Relaxed crystal structures

Ho2CoGe6 (Amm2), relaxed in r2SCAN:
{"group": "Amm2", "cell": {"a": 4.024, "b": 3.95, "c": 21.363}, "sites": [["Ho", "2a", 0, 0, 0], ["Ho", "2a", 0, 0, 0.3354], ["Co", "2b", 0.5, 0, 0.5586], ["Ge", "2a", 0, 0, 0.6128], ["Ge", "2a", 0, 0, 0.7293], ["Ge", "2b", 0.5, 0, 0.1138], ["Ge", "2b", 0.5, 0, 0.2308], ["Ge", "2b", 0.5, 0, 0.4527], ["Ge", "2b", 0.5, 0, 0.8782]]}

HoPd2Ge2 (I4/mmm), relaxed in r2SCAN:
{"group": "I4/mmm", "cell": {"a": 4.216, "c": 10.144}, "sites": [["Ho", "2a", 0, 0, 0], ["Pd", "4d", 0, 0.5, 0.25], ["Ge", "4e", 0, 0, 0.3813]]}

HoCoIn5 (P4/mmm), relaxed in r2SCAN:
{"group": "P4/mmm", "cell": {"a": 4.529, "c": 7.439}, "sites": [["Ho", "1a", 0, 0, 0], ["Co", "1b", 0, 0, 0.5], ["In", "1c", 0.5, 0.5, 0], ["In", "4i", 0, 0.5, 0.3068]]}

HoPd5Ge (P4/mmm), relaxed in r2SCAN:
{"group": "P4/mmm", "cell": {"a": 4.035, "c": 7.243}, "sites": [["Ho", "1a", 0, 0, 0], ["Ge", "1b", 0, 0, 0.5], ["Pd", "1c", 0.5, 0.5, 0], ["Pd", "4i", 0, 0.5, 0.2929]]}

HoPd5Ge (P4/mmm), relaxed in r2SCAN:
{"group": "P4/mmm", "cell": {"a": 4.045, "c": 7.124}, "sites": [["Ho", "1a", 0, 0, 0], ["Ge", "1d", 0.5, 0.5, 0.5], ["Pd", "1c", 0.5, 0.5, 0], ["Pd", "4i", 0, 0.5, 0.2927]]}

HoPd2Ge2 (P4/nmm), relaxed in r2SCAN:
{"group": "P4/nmm", "origin": 2, "cell": {"a": 4.162, "c": 10.467}, "sites": [["Ho", "2c", 0.25, 0.25, 0.7546], ["Pd", "2a", 0.75, 0.25, 0], ["Pd", "2c", 0.25, 0.25, 0.3648], ["Ge", "2b", 0.75, 0.25, 0.5], ["Ge", "2c", 0.25, 0.25, 0.1342]]}

HoPd2Ge2 (P4/nmm), relaxed in PBEsol:
{"group": "P4/nmm", "origin": 2, "cell": {"a": 4.124, "c": 10.454}, "sites": [["Ho", "2c", 0.25, 0.25, 0.7557], ["Pd", "2a", 0.75, 0.25, 0], ["Pd", "2c", 0.25, 0.25, 0.3638], ["Ge", "2b", 0.75, 0.25, 0.5], ["Ge", "2c", 0.25, 0.25, 0.1343]]}

HoPd4Ge3 (P4/mmm), relaxed in r2SCAN:
{"group": "P4/mmm", "cell": {"a": 4.143, "c": 8.11}, "sites": [["Ho", "1a", 0, 0, 0], ["Ge", "2h", 0.5, 0.5, 0.148], ["Pd", "4i", 0, 0.5, 0.3187], ["Ge", "1b", 0, 0, 0.5]]}

HoPd5Ge3 (Amm2), relaxed in r2SCAN:
{"group": "Amm2", "cell": {"a": 3.902, "b": 11.553, "c": 6.552}, "sites": [["Ho", "2b", 0.5, 0, 0.59], ["Pd", "4e", 0.5, 0.2893, 0.6962], ["Pd", "2a", 0, 0, 0.2676], ["Pd", "4d", 0, 0.1201, 0.8733], ["Ge", "2b", 0.5, 0, 0.0365], ["Ge", "4d", 0, 0.3179, 0.9891]]}

HoCoPd6 (Fm-3m), relaxed in r2SCAN:
{"group": "Fm-3m", "cell": {"a": 7.939}, "sites": [["Ho", "4a", 0, 0, 0], ["Co", "4b", 0.5, 0.5, 0.5], ["Pd", "24d", 0, 0.25, 0.25]]}
